Relaxed structures from a DFT study of gaseous Cu(acac)(OH2); name: (acetylacetonato)(aqua)copper

They can include metastable forms and fragments. An ion may have rearranged or come apart. Learned potentials proposed many of the starting structures.

The neutral form of Cu(acac)(OH2) (5 C, 1 Cu, 9 H and 3 O atoms, singlet), relaxed in ωB97X-D3(BJ):
18
pbc="F F F"
Cu -0.29 0.091 2.228
C -0.601 -2.871 -0.652
C -0.373 -1.513 -0.021
O -0.516 -1.5 1.246
C -0.036 -0.436 -0.868
C 0.227 0.916 -0.53
C 0.566 1.875 -1.657
O 0.208 1.416 0.63
H -0.47 -2.865 -1.743
H -1.62 -3.209 -0.409
H 0.096 -3.595 -0.203
H 0.031 -0.679 -1.929
H 1.551 2.324 -1.458
H -0.171 2.693 -1.66
H 0.578 1.394 -2.644
O -0.064 1.806 3.287
H 0.199 2.303 2.489
H 0.685 1.851 3.894

The anion of Cu(acac)(OH2) (5 C, 1 Cu, 9 H and 3 O atoms, charge -1, doublet), relaxed in ωB97X-D3(BJ):
18
pbc="F F F"
Cu -0.159 -0.318 2.59
C -0.609 -3.043 -0.86
C -0.369 -1.757 -0.073
O -0.435 -1.863 1.173
C -0.096 -0.577 -0.819
C 0.151 0.704 -0.281
C 0.423 1.848 -1.251
O 0.173 1.012 0.941
H -0.545 -2.903 -1.95
H -1.605 -3.436 -0.602
H 0.132 -3.795 -0.546
H -0.078 -0.671 -1.907
H 1.413 2.277 -1.028
H -0.323 2.641 -1.084
H 0.391 1.535 -2.305
O 0.601 3.187 2.665
H 0.485 2.564 1.919
H 0.45 2.596 3.418
